Relaxed point defects in AuLaO2 (R-3m)

Each is one defect in a periodic cell, named by the atoms that it adds and removes. Nearby atoms may have rearranged, and its site needn't be the most stable one. Unless it was free, the lattice is the bulk crystal's, which may come from another functional.

One O vacancy (Au12La12O23, charge +2), loosely relaxed in r2SCAN:
47
Lattice="-7.7635 2.2411 -5.9446 -1.9409 -7.8439 -5.9446 -9.7044 1.1206 5.9446" pbc="T T T"
La -9.697 -3.2 -8.765
O -7.843 -4.537 -8.096
O -11.544 -4.523 -8.031
O -9.719 -1.123 -7.802
Au -7.78 -4.515 -6.074
Au -15.546 -4.547 -6.018
Au -11.571 -4.481 -6.013
Au -3.884 -4.488 -5.95
Au -9.78 -1.108 -5.8
O -7.709 -4.504 -4.075
O -15.574 -4.599 -4.005
O -11.625 -4.476 -4.011
O -13.575 -1.201 -3.998
O -3.828 -4.465 -3.947
O -5.734 -1.088 -3.918
O -11.571 2.099 -3.854
O -9.801 -1.062 -3.808
La -13.559 -5.646 -3.139
La -9.653 -5.622 -3.105
La -15.553 -2.282 -3.133
La -7.753 -2.243 -3.112
La -13.637 1.054 -3.053
La -5.811 -5.654 -3.02
La -11.689 -2.318 -2.921
La -3.888 -2.271 -2.9
La -5.653 1.006 -2.736
La -9.894 0.981 -2.562
O -7.763 -6.748 -2.085
O -5.88 -3.41 -2.065
O -7.738 0.034 -2.063
O -13.706 -3.411 -2.014
O -9.61 -3.371 -2.005
O -15.498 -0.113 -1.991
O -11.828 -0.106 -1.888
O -3.769 -0.014 -1.914
Au -11.615 -5.194 -0.51
Au -5.853 -3.423 -0.058
Au -9.715 -3.311 0.004
Au -15.449 -0.074 0.016
Au -7.776 -0.027 -0.041
Au -11.732 -0.123 0.11
Au -3.796 -0.082 0.094
O -9.763 -3.265 2.009
O -7.83 -0.065 1.963
O -11.609 -0.103 2.098
La -9.674 -1.084 3.185
O -9.67 1.16 4.009

One O vacancy (Au12La12O23, charge +1, atomic moments summing to 0.6 μB), loosely relaxed in r2SCAN:
47
Lattice="-7.7635 2.2411 -5.9446 -1.9409 -7.8439 -5.9446 -9.7044 1.1206 5.9446" pbc="T T T"
La -9.696 -3.212 -8.965
O -11.526 -4.502 -8.062
O -7.88 -4.53 -8.105
O -9.702 -1.164 -7.86
Au -7.805 -4.521 -6.08
Au -15.546 -4.53 -5.997
Au -11.559 -4.47 -6.039
Au -3.872 -4.533 -5.948
Au -9.752 -1.131 -5.858
O -7.729 -4.505 -4.077
O -15.538 -4.553 -3.987
O -11.624 -4.468 -4.031
O -13.585 -1.182 -3.969
O -3.91 -4.408 -3.935
O -9.779 -1.054 -3.861
O -5.743 -1.12 -3.911
O -11.591 2.133 -3.871
La -13.539 -5.636 -3.052
La -15.542 -2.273 -3.051
La -7.767 -2.255 -3.104
La -9.679 -5.624 -3.032
La -5.824 -5.629 -3.035
La -13.627 1.074 -3.036
La -11.676 -2.295 -2.945
La -5.686 1.043 -2.869
La -3.901 -2.268 -2.832
La -9.869 1.016 -2.645
O -7.764 -6.747 -2.064
O -7.74 0.051 -2.089
O -13.628 -3.421 -2.017
O -9.655 -3.38 -2.041
O -5.918 -3.406 -2.032
O -15.488 -0.069 -1.976
O -11.776 -0.076 -1.894
O -3.835 0.032 -1.929
Au -7.762 -0.003 -0.061
Au -11.576 -5.636 -0.037
Au -9.698 -3.372 -0.02
Au -5.876 -3.417 -0.028
Au -15.459 -0.045 0.026
Au -11.717 -0.094 0.111
Au -3.835 -0.038 0.076
O -7.801 -0.053 1.946
O -9.67 -3.256 1.996
O -11.655 -0.09 2.106
La -9.678 -1.088 3.146
O -9.67 1.164 3.944

One La vacancy (Au12La11O24, charge -3), loosely relaxed in r2SCAN:
47
Lattice="-7.7635 2.2411 -5.9446 -1.9409 -7.8439 -5.9446 -9.7044 1.1206 5.9446" pbc="T T T"
O -9.66 -5.583 -9.869
La -9.706 -3.363 -8.923
O -11.608 -4.54 -8.052
O -7.808 -4.511 -7.972
O -15.179 -4.693 -7.787
Au -11.802 -4.405 -6.063
Au -7.577 -4.379 -5.994
Au -9.702 -1.127 -6.005
Au -3.879 -4.487 -5.896
Au -13.565 -1.114 -5.86
Au -5.822 -1.127 -5.892
Au -7.948 2.132 -5.902
Au -15.366 -4.574 -5.832
O -11.987 -4.282 -4.107
O -7.373 -4.26 -4.046
O -9.683 -1.15 -4.016
O -3.873 -4.475 -3.898
O -13.618 -1.144 -3.86
O -5.807 -1.126 -3.894
O -15.561 -4.431 -3.844
O -17.436 -1.189 -3.847
La -9.719 1.105 -3.082
La -13.536 -5.61 -3.033
La -11.612 -2.296 -2.983
La -3.879 -2.245 -2.971
La -5.819 1.115 -2.979
La -13.612 1.167 -2.969
La -5.871 -5.606 -2.921
La -7.788 -2.287 -2.916
La -15.509 -2.237 -2.865
O -1.953 -3.368 -2.057
O -11.611 0.013 -2.091
O -3.89 -0.012 -2.053
O -7.79 0.06 -2.103
O -13.57 -3.392 -1.941
O -5.781 -3.341 -1.913
O -15.545 0.022 -1.936
O -9.716 -2.96 -1.845
Au -7.762 -0.182 -0.114
Au -11.665 -0.017 -0.091
Au -3.882 -0.004 -0.056
Au -9.702 -3.186 0.109
O -7.747 -0.408 1.841
O -11.687 -0.031 1.906
O -3.892 0.019 1.934
La -9.68 -1.081 2.909
O -10.095 0.891 4.04

One La vacancy (Au12La11O24, charge -2, atomic moments summing to 0.9 μB), relaxed in r2SCAN:
47
Lattice="-7.7635 2.2411 -5.9446 -1.9409 -7.8439 -5.9446 -9.7044 1.1206 5.9446" pbc="T T T"
O -9.659 -5.581 -9.87
La -9.705 -3.366 -8.919
O -11.62 -4.545 -8.039
O -7.807 -4.513 -7.971
O -15.199 -4.69 -7.773
Au -11.798 -4.414 -6.062
Au -7.597 -4.389 -5.992
Au -9.694 -1.139 -6.004
Au -3.874 -4.502 -5.896
Au -13.57 -1.119 -5.863
Au -5.834 -1.112 -5.893
Au -7.93 2.138 -5.904
Au -15.37 -4.563 -5.832
O -11.966 -4.284 -4.121
O -7.391 -4.271 -4.047
O -9.689 -1.161 -4.013
O -3.874 -4.483 -3.899
O -15.548 -4.428 -3.856
O -17.427 -1.183 -3.859
O -13.623 -1.149 -3.862
O -5.814 -1.125 -3.896
La -9.717 1.104 -3.121
La -13.533 -5.614 -3.012
La -11.619 -2.282 -2.979
La -3.88 -2.246 -2.973
La -5.819 1.116 -2.98
La -13.607 1.154 -2.972
La -5.873 -5.599 -2.939
La -7.784 -2.292 -2.934
La -15.509 -2.236 -2.827
O -1.947 -3.369 -2.056
O -11.605 0.019 -2.088
O -3.888 -0.007 -2.052
O -7.799 0.052 -2.092
O -13.558 -3.392 -1.942
O -5.786 -3.344 -1.915
O -15.541 0.033 -1.94
O -9.722 -2.981 -1.83
Au -7.766 -0.17 -0.116
Au -11.66 -0.01 -0.088
Au -3.885 0.009 -0.055
Au -9.694 -3.198 0.11
O -7.743 -0.388 1.826
O -11.684 -0.026 1.908
O -3.903 0.02 1.936
La -9.686 -1.079 2.924
O -10.077 0.9 4.04

One Au vacancy (Au11La12O24, charge -1), loosely relaxed in r2SCAN:
47
Lattice="-7.7635 2.2411 -5.9446 -1.9409 -7.8439 -5.9446 -9.7044 1.1206 5.9446" pbc="T T T"
O -9.695 -5.597 -9.76
La -9.697 -3.413 -8.96
O -7.711 -4.451 -7.955
O -11.691 -4.446 -7.949
Au -7.744 -4.475 -5.955
Au -15.507 -4.475 -5.947
Au -11.679 -4.435 -5.948
Au -13.585 -1.122 -5.944
Au -9.722 -1.137 -5.944
O -7.786 -4.5 -3.955
O -17.459 -1.115 -3.951
O -15.513 -4.482 -3.949
O -3.894 -4.476 -3.945
O -11.654 -4.422 -3.947
O -13.552 -1.108 -3.942
O -9.705 -1.119 -3.943
O -5.818 -1.139 -3.946
O -11.639 2.24 -3.942
La -9.775 -5.643 -2.958
La -5.842 -5.599 -3
La -7.773 -2.256 -3.006
La -15.514 -2.232 -3.011
La -9.631 1.159 -3.001
La -5.868 1.15 -3.017
La -13.539 -5.638 -2.935
La -11.632 -2.223 -2.939
La -3.893 -2.249 -2.933
La -13.56 1.115 -2.944
O -7.768 -6.721 -2.006
O -9.7 -3.366 -2.006
O -5.856 -3.375 -2.002
O -1.948 -3.369 -1.997
O -13.587 -3.347 -2.002
O -7.755 -0.057 -2.001
O -15.515 -0.003 -2.002
O -11.614 0.019 -1.993
O -3.893 0.001 -1.998
Au -13.601 -3.333 -0.001
Au -9.683 -3.347 -0.004
Au -15.51 -0.027 -0.002
Au -11.664 -0.007 0.006
Au -7.73 -0.047 0
Au -3.9 -0.004 0
O -11.7 -0.033 2.005
O -7.713 -0.041 2.001
La -9.714 -1.069 3.007
O -9.709 1.115 3.808

One interstitial O atom (Au12La12O25, charge -2), relaxed in r2SCAN:
49
Lattice="-7.7635 2.2411 -5.9446 -1.9409 -7.8439 -5.9446 -9.7044 1.1206 5.9446" pbc="T T T"
O -9.648 -5.576 -9.752
La -9.693 -3.364 -8.653
O -15.419 -4.506 -7.916
O -11.736 -4.479 -7.901
O -7.63 -4.405 -7.869
Au -9.752 -1.042 -6.024
Au -7.951 -4.591 -5.904
Au -15.472 -4.514 -5.912
Au -11.671 -4.533 -5.893
Au -13.535 -1.086 -5.902
Au -7.823 2.202 -5.815
O -5.85 -3.385 -4.439
O -3.557 -4.734 -4.049
O -9.672 -1.093 -4.026
O -5.874 -0.718 -4.048
O -8.127 -4.694 -3.915
O -11.588 -4.578 -3.876
O -15.561 -4.5 -3.903
O -17.498 -1.146 -3.903
O -13.542 -1.1 -3.894
La -4.036 -2.33 -3.415
La -5.818 -5.446 -3.284
La -7.62 -2.316 -3.286
La -13.619 -5.652 -3.001
La -11.578 -2.261 -3.047
La -15.494 -2.223 -3.033
La -9.674 1.136 -2.954
La -13.572 1.185 -3.05
La -5.817 1.129 -2.706
La -9.742 -5.624 -2.604
O -13.55 -3.372 -2.096
O -2.058 -3.259 -2.078
O -3.848 -0.147 -2.077
O -15.518 0.037 -2.095
O -11.635 0.008 -2.105
O -9.67 -3.255 -1.971
O -7.807 -0.078 -1.956
O -5.774 -3.328 -1.928
Au -13.357 -3.525 -0.105
Au -3.836 -0.079 -0.078
Au -11.605 0.022 -0.111
Au -15.553 0.278 -0.104
Au -9.703 -3.301 0.032
Au -7.818 0.006 0.052
O -11.612 0.015 1.878
O -3.838 0.009 1.921
O -7.819 0.095 2.069
La -9.762 -1.127 2.949
O -9.859 1.033 4.064

One interstitial O atom (Au12La12O25, charge -1, atomic moments summing to 0.9 μB), loosely relaxed in r2SCAN:
49
Lattice="-7.7635 2.2411 -5.9446 -1.9409 -7.8439 -5.9446 -9.7044 1.1206 5.9446" pbc="T T T"
O -9.639 -5.57 -9.763
La -9.698 -3.352 -8.715
O -15.423 -4.538 -7.901
O -11.716 -4.478 -7.91
O -7.656 -4.419 -7.803
Au -9.741 -1.05 -6.024
Au -15.476 -4.516 -5.896
Au -11.641 -4.54 -5.902
Au -7.777 -4.486 -5.805
Au -7.823 2.203 -5.823
O -6.101 -3.533 -4.718
O -3.658 -4.637 -4.009
O -13.576 -1.12 -3.978
O -9.66 -1.098 -4.023
O -5.844 -0.853 -4.006
O -11.571 -4.585 -3.888
O -15.567 -4.478 -3.886
O -17.481 -1.161 -3.883
O -8.105 -4.678 -3.835
La -3.958 -2.287 -3.367
La -5.83 -5.512 -3.181
La -7.691 -2.294 -3.179
La -11.596 -2.259 -3.077
La -13.576 1.167 -3.079
La -13.603 -5.636 -3.013
La -15.484 -2.218 -2.971
La -9.678 1.132 -2.96
La -5.81 1.12 -2.768
La -9.756 -5.63 -2.582
O -13.524 -3.371 -2.077
O -2.049 -3.252 -2.08
O -3.837 -0.143 -2.08
O -11.645 0 -2.119
O -15.503 0.057 -2.075
O -5.743 -3.311 -2.039
O -9.702 -3.243 -1.952
O -7.795 -0.061 -1.961
Au -13.37 -3.477 -0.078
Au -3.835 -0.063 -0.079
Au -11.618 0.014 -0.121
Au -15.523 0.241 -0.075
Au -5.768 -3.329 -0.043
Au -7.805 0.033 0.047
Au -9.71 -3.302 0.052
O -11.614 0.014 1.875
O -3.836 0.023 1.923
O -7.815 0.112 2.062
La -9.743 -1.123 2.939
O -9.863 1.032 4.058

One interstitial La atom (Au12La13O24, charge +3), loosely relaxed in r2SCAN:
49
Lattice="-7.7635 2.2411 -5.9446 -1.9409 -7.8439 -5.9446 -9.7044 1.1206 5.9446" pbc="T T T"
O -9.72 -5.612 -10.044
La -9.694 -3.423 -8.957
O -11.552 -4.574 -7.939
O -7.781 -4.494 -7.876
O -9.328 -1.254 -7.824
Au -3.839 -5.015 -6.177
Au -6.259 -0.826 -6.177
Au -11.557 -4.548 -5.959
Au -15.651 -4.437 -6.016
Au -7.613 -4.398 -5.858
Au -9.293 -1.449 -5.794
La -4.617 -2.669 -4.504
O -3.986 -4.896 -4.147
O -13.589 -1.131 -4.1
O -6.229 -1.011 -4.147
O -11.597 -4.49 -3.975
O -15.649 -4.413 -4.035
O -17.471 -1.266 -4.029
O -7.456 -4.308 -3.84
O -9.601 -1.227 -3.829
La -13.65 -5.584 -3.381
La -9.724 -5.612 -3.015
La -15.564 -2.263 -2.975
La -11.644 -2.272 -3.007
La -13.614 1.131 -3.015
La -9.693 1.125 -3.049
La -5.868 1.161 -3.018
La -5.787 -5.643 -2.648
La -7.782 -2.192 -2.646
O -13.58 -3.517 -2.198
O -15.659 0.085 -2.199
O -7.847 -6.73 -2.056
O -5.196 -2.999 -2.142
O -9.75 -3.431 -2.049
O -7.793 0.129 -1.996
O -11.669 -0.008 -1.929
O -3.812 0.395 -1.882
La -3.152 -1.818 -1.508
Au -0.172 -0.098 -0.172
Au -9.729 -3.496 -0.065
Au -5.59 -3.231 -0.122
Au -11.894 -0.139 0.04
Au -7.769 0.115 -0.016
Au -3.962 0.526 0.149
O -7.746 0.044 1.969
O -12.274 -0.366 2.063
O -3.919 0.138 2.113
La -9.721 -1.185 2.565
O -10.017 0.943 3.754

One interstitial La atom (Au12La13O24, charge +2, atomic moments summing to 0.4 μB), loosely relaxed in r2SCAN:
49
Lattice="-7.7635 2.2411 -5.9446 -1.9409 -7.8439 -5.9446 -9.7044 1.1206 5.9446" pbc="T T T"
O -9.692 -5.595 -10.053
La -9.688 -3.422 -8.955
O -11.553 -4.599 -7.963
O -7.805 -4.507 -7.865
O -9.337 -1.249 -7.845
Au -3.834 -5.01 -6.157
Au -6.249 -0.822 -6.158
Au -11.547 -4.565 -5.979
Au -15.655 -4.415 -5.994
Au -7.624 -4.405 -5.844
Au -9.304 -1.437 -5.813
La -4.592 -2.656 -4.475
O -3.977 -4.885 -4.124
O -6.215 -1.009 -4.125
O -11.589 -4.495 -3.99
O -15.646 -4.383 -4.01
O -17.441 -1.277 -4.004
O -13.609 -1.141 -4.026
O -7.459 -4.311 -3.826
O -9.599 -1.256 -3.84
La -13.647 -5.589 -3.389
La -9.698 1.123 -3.155
La -9.726 -5.614 -3.007
La -11.643 -2.272 -3.012
La -13.614 1.134 -3.017
La -5.866 1.165 -3.018
La -15.559 -2.261 -2.871
La -5.792 -5.635 -2.638
La -7.776 -2.203 -2.636
O -13.55 -3.535 -2.185
O -15.659 0.119 -2.187
O -5.281 -3.048 -2.072
O -7.852 -6.727 -2.038
O -9.752 -3.436 -2.032
O -11.65 0.002 -2
O -7.817 0.14 -2.022
O -3.814 0.386 -1.902
La -3.199 -1.845 -1.557
Au -0.16 -0.092 -0.185
Au -5.648 -3.266 -0.062
Au -9.714 -3.507 -0.043
Au -11.844 -0.114 -0.02
Au -7.783 0.129 -0.038
Au -3.955 0.509 0.131
O -12.212 -0.331 1.99
O -7.745 0.055 1.95
O -3.945 0.155 2.104
La -9.721 -1.177 2.556
O -10.02 0.942 3.739

One interstitial Au atom (Au13La12O24, charge +3), loosely relaxed in r2SCAN:
49
Lattice="-7.7635 2.2411 -5.9446 -1.9409 -7.8439 -5.9446 -9.7044 1.1206 5.9446" pbc="T T T"
O -9.633 -5.688 -9.965
La -9.694 -3.357 -9.243
O -11.428 -4.488 -7.985
O -9.711 -1.26 -8.018
O -8.018 -4.403 -7.944
O -15.568 -4.5 -7.798
Au -11.259 -4.546 -5.989
Au -8.345 -4.376 -5.985
Au -9.622 -1.234 -6.014
Au -13.641 -1.134 -5.886
Au -15.606 -4.456 -5.799
Au -5.82 -1.186 -5.801
Au -5.983 -4.128 -5.041
O -4.055 -4.349 -4.098
O -11.514 -4.558 -4.023
O -7.819 -4.402 -3.997
O -17.356 -1.131 -3.973
O -9.553 -1.139 -4.012
O -13.671 -1.099 -3.897
O -15.596 -4.429 -3.808
O -5.802 -1.115 -3.786
O -11.663 2.369 -3.803
La -13.591 -5.636 -3.154
La -11.572 -2.216 -3.211
La -9.683 1.103 -3.082
La -15.518 -2.211 -2.854
La -13.583 1.101 -2.885
La -9.746 -5.64 -2.81
La -5.831 1.118 -2.832
La -7.769 -2.156 -2.746
La -3.86 -2.165 -2.72
La -5.776 -5.761 -2.425
O -13.381 -3.403 -2.097
O -9.769 -3.329 -2.019
O -11.58 -0.062 -2.043
O -5.83 -3.424 -1.942
O -15.549 -0.01 -1.866
O -7.821 0.081 -1.903
O -3.79 0.085 -1.889
Au -13.341 -3.295 -0.147
Au -9.734 -3.355 -0.023
Au -11.648 -0.083 -0.034
Au -7.773 0.062 0.099
Au -3.846 0.116 0.126
O -11.708 -0.083 1.978
O -7.747 -0.006 2.096
La -9.711 -1.156 2.976
O -9.781 1.125 3.907
Au -9.71 1.085 5.891

One interstitial Au atom (Au13La12O24, charge +1), loosely relaxed in r2SCAN:
49
Lattice="-7.7635 2.2411 -5.9446 -1.9409 -7.8439 -5.9446 -9.7044 1.1206 5.9446" pbc="T T T"
O -9.68 -5.593 -9.843
La -9.694 -3.371 -8.828
O -15.461 -4.584 -7.874
O -11.651 -4.492 -7.903
O -7.851 -4.532 -7.798
Au -9.658 -1.084 -5.979
Au -15.541 -4.542 -5.875
Au -11.522 -4.538 -5.901
Au -7.833 2.202 -5.898
Au -8.118 -4.69 -5.809
Au -5.894 -3.393 -5.63
O -3.8 -4.544 -3.963
O -13.666 -1.173 -3.989
O -9.631 -1.112 -3.977
O -5.826 -1.02 -3.961
O -11.518 -4.564 -3.899
O -15.566 -4.418 -3.873
O -17.428 -1.194 -3.873
O -7.928 -4.586 -3.809
La -13.575 -5.622 -3.084
La -11.614 -2.24 -3.121
La -13.575 1.143 -3.131
La -3.852 -2.226 -2.988
La -9.696 1.123 -2.973
La -5.821 -5.629 -2.906
La -15.508 -2.231 -2.903
La -7.79 -2.231 -2.918
La -5.822 1.132 -2.879
La -9.746 -5.629 -2.629
O -5.808 -3.348 -2.055
O -11.679 -0.013 -2.117
O -13.445 -3.409 -2.02
O -1.925 -3.305 -2.037
O -7.776 -0.006 -1.964
O -3.823 -0.016 -2.032
O -15.498 0.149 -2.02
O -9.755 -3.253 -1.929
Au -11.675 -0.014 -0.112
Au -13.291 -3.48 -0.022
Au -5.858 -3.387 -0.047
Au -3.823 0.025 -0.03
Au -7.754 0.132 0.037
Au -15.474 0.321 -0.021
Au -9.753 -3.348 0.069
O -11.665 -0.013 1.895
O -7.771 0.148 2.039
O -3.834 0.06 1.973
La -9.714 -1.103 2.857
O -9.842 1.042 3.985

One interstitial Au atom (Au13La12O24, charge +2, atomic moments summing to 0.9 μB), loosely relaxed in r2SCAN:
49
Lattice="-7.7635 2.2411 -5.9446 -1.9409 -7.8439 -5.9446 -9.7044 1.1206 5.9446" pbc="T T T"
O -9.628 -5.691 -9.946
La -9.682 -3.366 -9.212
O -11.459 -4.492 -7.995
O -9.699 -1.245 -8.02
O -7.985 -4.407 -7.941
O -15.564 -4.502 -7.798
Au -11.339 -4.542 -5.992
Au -8.318 -4.4 -5.973
Au -9.621 -1.214 -6.015
Au -13.644 -1.123 -5.885
Au -15.603 -4.459 -5.798
Au -5.83 -1.163 -5.802
Au -5.95 -4.062 -5.04
O -3.989 -4.375 -4.083
O -11.532 -4.556 -4.013
O -7.846 -4.412 -3.972
O -17.345 -1.132 -3.962
O -9.562 -1.136 -4.011
O -13.677 -1.096 -3.893
O -15.599 -4.434 -3.805
O -5.809 -1.103 -3.786
O -11.674 2.364 -3.815
La -11.584 -2.222 -3.202
La -13.584 -5.635 -3.135
La -9.684 1.104 -3.089
La -13.586 1.099 -2.88
La -9.75 -5.631 -2.819
La -15.518 -2.222 -2.834
La -7.781 -2.173 -2.767
La -3.855 -2.182 -2.76
La -5.836 1.124 -2.817
La -5.784 -5.743 -2.466
O -13.391 -3.405 -2.107
O -11.583 -0.058 -2.058
O -9.778 -3.322 -2.01
O -5.826 -3.413 -1.943
O -15.553 -0.001 -1.867
O -7.832 0.063 -1.912
O -3.795 0.06 -1.896
Au -13.299 -3.327 -0.142
Au -9.727 -3.347 -0.014
Au -11.648 -0.076 -0.044
Au -7.772 0.046 0.094
Au -3.852 0.098 0.115
O -11.699 -0.074 1.974
O -7.734 0 2.096
La -9.709 -1.145 2.964
O -9.782 1.118 3.904
Au -9.71 1.082 5.899

O in place of one La atom (Au12La11O25, charge -1), loosely relaxed in r2SCAN:
48
Lattice="-7.7635 2.2411 -5.9446 -1.9409 -7.8439 -5.9446 -9.7044 1.1206 5.9446" pbc="T T T"
O -9.582 -5.536 -9.822
La -9.643 -3.326 -8.919
O -11.577 -4.5 -8.089
O -7.755 -4.481 -7.963
O -15.133 -4.627 -7.786
Au -11.777 -4.319 -6.134
Au -7.557 -4.363 -5.993
Au -9.613 -1.105 -6.005
Au -15.338 -4.494 -5.858
Au -5.79 -1.073 -5.891
Au -13.533 -1.083 -5.841
Au -8.075 2.055 -5.766
O -11.981 -4.13 -4.221
O -7.363 -4.253 -4.055
O -9.66 -1.127 -4.019
O -3.814 -4.399 -3.901
O -15.525 -4.347 -3.89
O -17.344 -1.209 -3.902
O -5.712 -1.112 -3.898
O -13.574 -1.111 -3.847
La -13.505 -5.564 -3.167
La -9.687 1.125 -3.075
La -5.824 -5.563 -2.988
La -11.571 -2.261 -2.954
La -7.727 -2.261 -2.984
La -5.754 1.149 -2.978
La -13.567 1.195 -2.925
La -15.458 -2.203 -2.772
La -3.816 -2.204 -2.844
O -1.829 -3.351 -2.053
O -11.573 0.038 -2.082
O -7.741 0.071 -2.141
O -3.816 0.086 -2.041
O -13.504 -3.414 -1.937
O -5.759 -3.325 -1.889
O -15.543 0.097 -1.935
O -9.646 -2.936 -1.85
Au -7.674 -0.203 -0.186
Au -11.658 -0.005 -0.097
Au -3.826 0.057 -0.049
Au -13.518 -3.358 0.052
Au -9.622 -3.2 0.076
O -7.605 -0.479 1.728
O -11.714 -0.038 1.88
O -3.866 0.029 1.938
La -9.624 -1.076 2.758
O -9.447 1.262 3.379
O -10.518 0.642 4.243

O in place of one La atom (Au12La11O25, charge -3), loosely relaxed in r2SCAN:
48
Lattice="-7.7635 2.2411 -5.9446 -1.9409 -7.8439 -5.9446 -9.7044 1.1206 5.9446" pbc="T T T"
O -9.611 -5.509 -9.838
La -9.666 -3.32 -8.864
O -11.585 -4.517 -8.076
O -7.779 -4.519 -7.962
O -15.178 -4.621 -7.802
Au -11.814 -4.326 -6.103
Au -7.554 -4.374 -5.991
Au -9.644 -1.095 -5.993
Au -15.359 -4.499 -5.852
Au -3.832 -4.473 -5.852
Au -5.812 -1.084 -5.894
Au -13.572 -1.099 -5.809
Au -8.079 2.027 -5.778
O -12.047 -4.127 -4.171
O -7.337 -4.243 -4.052
O -9.687 -1.12 -4.005
O -15.529 -4.351 -3.865
O -3.823 -4.397 -3.853
O -17.386 -1.243 -3.892
O -5.707 -1.135 -3.897
O -13.614 -1.128 -3.801
La -13.532 -5.563 -3.136
La -7.752 -2.262 -2.962
La -9.706 1.127 -3.042
La -5.769 1.136 -3.031
La -5.838 -5.569 -2.929
La -11.59 -2.269 -2.93
La -13.603 1.2 -2.911
La -15.481 -2.206 -2.78
La -3.831 -2.207 -2.809
O -7.742 0.086 -2.181
O -11.587 0.048 -2.082
O -1.836 -3.343 -2.045
O -3.867 0.083 -2.026
O -13.539 -3.423 -1.901
O -5.794 -3.322 -1.868
O -9.656 -2.973 -1.878
O -15.609 0.099 -1.94
Au -7.683 -0.207 -0.207
Au -11.687 0.007 -0.09
Au -3.856 0.054 -0.029
Au -9.648 -3.243 0.065
O -7.621 -0.516 1.724
O -11.764 -0.034 1.892
O -3.88 0.036 1.96
La -9.647 -1.102 2.687
O -9.476 1.239 3.351
O -10.512 0.58 4.235

O in place of one La atom (Au12La11O25, charge -5), relaxed in r2SCAN:
48
Lattice="-7.7635 2.2411 -5.9446 -1.9409 -7.8439 -5.9446 -9.7044 1.1206 5.9446" pbc="T T T"
O -9.625 -5.561 -10.099
La -9.591 -3.303 -9.236
O -7.809 -4.51 -8.076
O -11.443 -4.436 -8.138
O -15.136 -4.538 -7.86
O -9.535 -1.441 -7.926
Au -11.793 -4.24 -6.166
Au -7.529 -4.347 -6.095
Au -15.274 -4.419 -5.896
Au -9.544 -1.338 -5.933
Au -8.582 1.768 -5.87
Au -13.543 -1.096 -5.779
O -12.153 -4.014 -4.254
O -7.252 -4.185 -4.147
O -15.41 -4.287 -3.911
O -17.234 -1.128 -3.909
O -9.598 -1.092 -3.95
O -3.813 -4.241 -3.839
O -5.576 -1.19 -3.834
O -13.553 -1.103 -3.777
La -5.711 1.185 -3.291
La -5.751 -5.513 -2.983
La -11.528 -2.273 -2.957
La -7.651 -2.224 -2.973
La -9.625 1.162 -2.957
La -13.339 -5.663 -2.945
La -13.552 1.239 -2.938
La -15.431 -2.194 -2.796
La -3.672 -2.123 -2.53
O -7.62 0.157 -2.183
O -11.541 0.057 -2.098
O -4.083 0.296 -1.973
O -13.448 -3.367 -1.866
O -9.571 -2.979 -1.91
O -15.463 0.113 -1.861
O -5.771 -3.333 -1.832
O -1.781 -1.027 -1.543
Au -7.621 -0.252 -0.212
Au -11.691 -0.035 -0.101
Au -3.991 0.242 0.019
Au -13.505 -3.241 0.113
Au -9.527 -3.17 0.052
Au -15.375 -0.005 0.118
O -7.6 -0.688 1.699
O -11.803 -0.102 1.868
O -3.801 0.068 2.001
La -9.632 -0.894 3.004
O -9.424 1.276 3.136

O in place of one La atom (Au12La11O25, charge -2, atomic moments summing to 0.9 μB), loosely relaxed in r2SCAN:
48
Lattice="-7.7635 2.2411 -5.9446 -1.9409 -7.8439 -5.9446 -9.7044 1.1206 5.9446" pbc="T T T"
O -9.614 -5.513 -9.829
La -9.667 -3.322 -8.867
O -11.596 -4.523 -8.06
O -7.777 -4.515 -7.962
O -15.177 -4.634 -7.791
Au -11.804 -4.334 -6.1
Au -7.562 -4.379 -5.99
Au -9.642 -1.102 -5.99
Au -15.356 -4.499 -5.853
Au -3.836 -4.484 -5.858
Au -5.816 -1.08 -5.898
Au -13.568 -1.099 -5.819
Au -8.085 2.039 -5.772
O -12.01 -4.133 -4.181
O -7.357 -4.257 -4.05
O -9.694 -1.132 -3.999
O -3.827 -4.406 -3.858
O -15.527 -4.343 -3.878
O -17.377 -1.233 -3.894
O -5.719 -1.131 -3.901
O -13.607 -1.129 -3.817
La -13.538 -5.565 -3.124
La -9.712 1.123 -3.073
La -5.838 -5.568 -2.953
La -7.749 -2.263 -2.99
La -5.771 1.138 -3.028
La -11.595 -2.262 -2.915
La -13.596 1.19 -2.92
La -15.481 -2.208 -2.754
La -3.836 -2.209 -2.819
O -7.753 0.079 -2.163
O -11.588 0.048 -2.076
O -1.84 -3.342 -2.043
O -3.863 0.085 -2.032
O -13.535 -3.423 -1.908
O -5.796 -3.326 -1.872
O -9.656 -2.979 -1.86
O -15.592 0.102 -1.946
Au -7.687 -0.2 -0.203
Au -11.681 0.006 -0.085
Au -3.854 0.06 -0.035
Au -9.64 -3.24 0.073
O -7.621 -0.487 1.716
O -11.756 -0.034 1.894
O -3.885 0.034 1.956
La -9.656 -1.098 2.718
O -9.469 1.248 3.359
O -10.514 0.602 4.237
